Relaxed surfaces of NbS3AsCs4 (P1)

Miller indices refer to the conventional cell with roughly a = 9.0 Å, b = 9.1 Å, c = 8.0 Å, alpha = 101.5°, beta = 101.6°, gamma = 88.3°. A slab's termination, or an adsorbate's site, needn't be the most stable one. Unless it was free, the lattice is the bulk crystal's, which may come from another functional.

A (01-1) slab (4 As, 16 Cs, 4 Nb and 12 S atoms), relaxed in r2SCAN+D3(BJ) with the first 16 atoms held:
36
Lattice="9.1691 0 0 -1.318 10.949 0 0 0 28.1308" pbc="T T F"
S 2.595 9.668 11.47
S 1.419 6.117 11.648
Cs 1.447 1.514 11.698
As -1.065 8.948 12.345
S 4.789 3.097 12.795
Cs 4.369 7.055 12.925
Cs 6.677 0.273 13.135
Cs 7.756 5.28 13.354
Cs 2.375 4.38 14.822
Cs 1.55 10.629 14.777
S -0.023 1.873 15.335
S 1.746 7.446 15.841
Cs 7.502 8.987 15.778
Cs 5.737 2.6 16.181
As 5.365 6.268 16.462
S 4.367 9.98 16.667
Cs 4.016 0.044 8.321
Cs 3.245 6.381 8.592
S 0.356 8.321 8.768
Cs -0.205 4.614 8.908
S 3.299 3.107 9.249
Cs 6.319 9.129 9.398
As 6.926 1.827 9.875
S 6.031 5.55 10.21
Nb 5.235 3.386 10.526
Nb 0.808 8.255 11.056
Nb 3.645 7.82 17.106
Nb 0.508 1.777 17.637
S 2.397 3.08 18.031
S -0.201 10.575 18.201
Cs 0.254 5.85 18.565
As 7.835 2.442 19.009
S 3.248 7.691 19.392
Cs 4.002 0.295 19.455
Cs 4.911 4.739 19.658
Cs 6.204 9.803 19.742

A (10-1) slab (4 As, 16 Cs, 4 Nb and 12 S atoms), relaxed in r2SCAN+D3(BJ) with the first 16 atoms held:
36
Lattice="9.233 0 0 1.3349 10.9151 0 0 0 28.1694" pbc="T T F"
S 2.189 1.736 11.465
S 0.927 5.249 11.649
Cs 10.324 9.813 11.619
S 7.772 2.341 12.358
As 4.39 8.27 12.775
Cs 3.909 4.355 12.919
Cs 5.037 0.178 13.029
Cs 7.347 6.025 13.418
Cs 1.205 0.602 14.752
Cs 1.95 6.898 14.853
As 8.728 9.387 15.31
Cs 7.153 2.341 15.704
S 1.372 3.785 15.776
Cs 5.337 8.649 16.28
S 4.961 4.996 16.377
S 4.02 1.294 16.672
Cs 2.353 0.395 8.323
Cs 2.861 4.973 8.535
As 9.099 2.982 8.749
Cs 8.599 6.748 8.922
S 2.948 8.226 9.206
Cs 5.861 2.189 9.587
S 6.537 9.495 9.871
S 5.653 5.77 10.232
Nb 4.886 7.956 10.477
Nb 9.582 3.089 11.084
Nb 3.294 3.466 17.037
Nb 9.274 9.477 17.643
S 1.981 8.245 18.024
S 8.456 0.739 18.204
Cs 9.079 5.413 18.448
S 7.481 8.735 18.945
Cs 2.111 0.142 19.441
As 2.866 3.652 19.376
Cs 4.62 6.602 19.493
Cs 5.692 1.278 19.824

A (11-2) slab (6 As, 24 Cs, 6 Nb and 18 S atoms), relaxed in r2SCAN+D3(BJ) with the first 26 atoms held:
54
Lattice="12.8181 0 0 -0.073 13.4727 0 0 0 28.5652" pbc="T T F"
Cs 8.605 11.224 12.019
Cs 6.879 4.483 12.078
Cs 12.442 12.721 12.611
S 8.815 1.187 12.71
S 0.942 2.758 12.717
Cs 3.027 6.003 12.698
As 6.639 7.937 12.742
As 1.751 9.548 12.699
S 5.393 2.292 14.044
S 10.064 9.107 14.074
Cs 12.352 6.647 14.196
Cs 3.09 13.271 14.189
Nb 7.214 0.924 14.421
S 9.099 5.515 14.447
Nb 8.286 7.692 14.476
S 6.387 12.199 14.464
Cs 11.112 2.595 15.076
Cs 4.397 9.315 15.203
Cs 2.223 3.128 15.848
Cs 0.424 9.86 15.907
Cs 6.06 4.626 16.44
As 8.187 1.453 16.528
S 2.36 6.565 16.539
S 7.305 8.136 16.546
Cs 9.39 11.381 16.527
As 0.184 13.315 16.571
Cs 1.876 5.605 8.206
Cs 0.814 12.31 8.204
As 0.459 2.334 8.945
S 2.146 9.078 8.934
S 3.83 3.657 10.272
S 11.635 10.335 10.259
Cs 5.912 1.035 10.642
Cs 9.595 7.699 10.586
Nb 2.036 2.21 10.701
Nb 0.64 8.932 10.666
S 12.764 6.706 10.826
S 2.711 13.469 10.781
Cs 4.512 10.401 10.877
Cs 10.988 3.657 11.113
Cs 9.556 5.755 17.956
Cs 5.853 12.567 18.001
S 12.595 4.184 18.103
S 2.841 10.954 18.13
S 3.447 1.201 18.257
Nb 0.825 6.264 18.31
S 11.995 7.894 18.263
Nb 1.763 13.019 18.356
Cs 4.538 8.06 18.868
Cs 10.949 1.336 19.02
As 1.969 6.411 20.379
S 0.646 13.155 20.369
Cs 0.634 9.718 20.723
Cs 1.888 2.941 20.755

A (01-1) slab (6 As, 24 Cs, 6 Nb and 18 S atoms), relaxed in r2SCAN+D3(BJ) with the first 22 atoms held:
54
Lattice="9.1691 0 0 -1.318 10.949 0 0 0 34.7178" pbc="T T F"
Cs 6.677 0.273 13.135
Cs 7.756 5.28 13.354
Cs 2.375 4.38 14.822
Cs 1.55 10.629 14.777
S -0.023 1.873 15.335
S 1.746 7.446 15.841
Cs 7.502 8.987 15.778
Cs 5.737 2.6 16.181
As 5.365 6.268 16.462
S 4.367 9.98 16.667
Nb 3.642 7.815 17.104
Nb 0.527 1.791 17.626
S 2.322 3.204 18.057
S -0.172 10.602 18.235
Cs -0.144 5.999 18.285
As 7.831 2.484 18.932
S 3.198 7.582 19.382
Cs 4.095 0.591 19.512
Cs 5.085 4.757 19.722
Cs 6.165 9.764 19.941
Cs 1.276 4.165 21.364
Cs 0.784 8.865 21.409
Cs 4.044 0.038 8.328
Cs 3.263 6.387 8.588
Cs -0.246 4.643 8.835
S 0.375 8.334 8.773
S 3.327 3.11 9.211
Cs 6.328 9.132 9.422
As 6.944 1.845 9.888
S 6.024 5.557 10.248
Nb 5.233 3.387 10.529
Nb 0.848 8.226 11.051
S 2.689 9.6 11.442
S 1.384 6.028 11.565
Cs 1.408 1.617 11.655
As -1.025 8.972 12.324
S 4.739 3.062 12.786
Cs 4.355 7.045 12.993
S 7.54 6.389 21.923
Cs 7.299 2.373 22.348
S 1.46 0.962 22.535
Cs 4.205 7.1 22.785
As 3.761 10.718 23.06
S 4.153 3.516 23.157
Nb 3.411 1.375 23.697
Nb 8.108 6.261 24.211
S 0.836 7.555 24.604
S -0.447 4.103 24.736
Cs -1.238 10.311 25.269
As 6.289 6.924 25.617
S 3.067 1.276 25.995
Cs 2.455 4.788 25.985
Cs 3.35 9.224 26.248
Cs 5.982 3.348 26.313
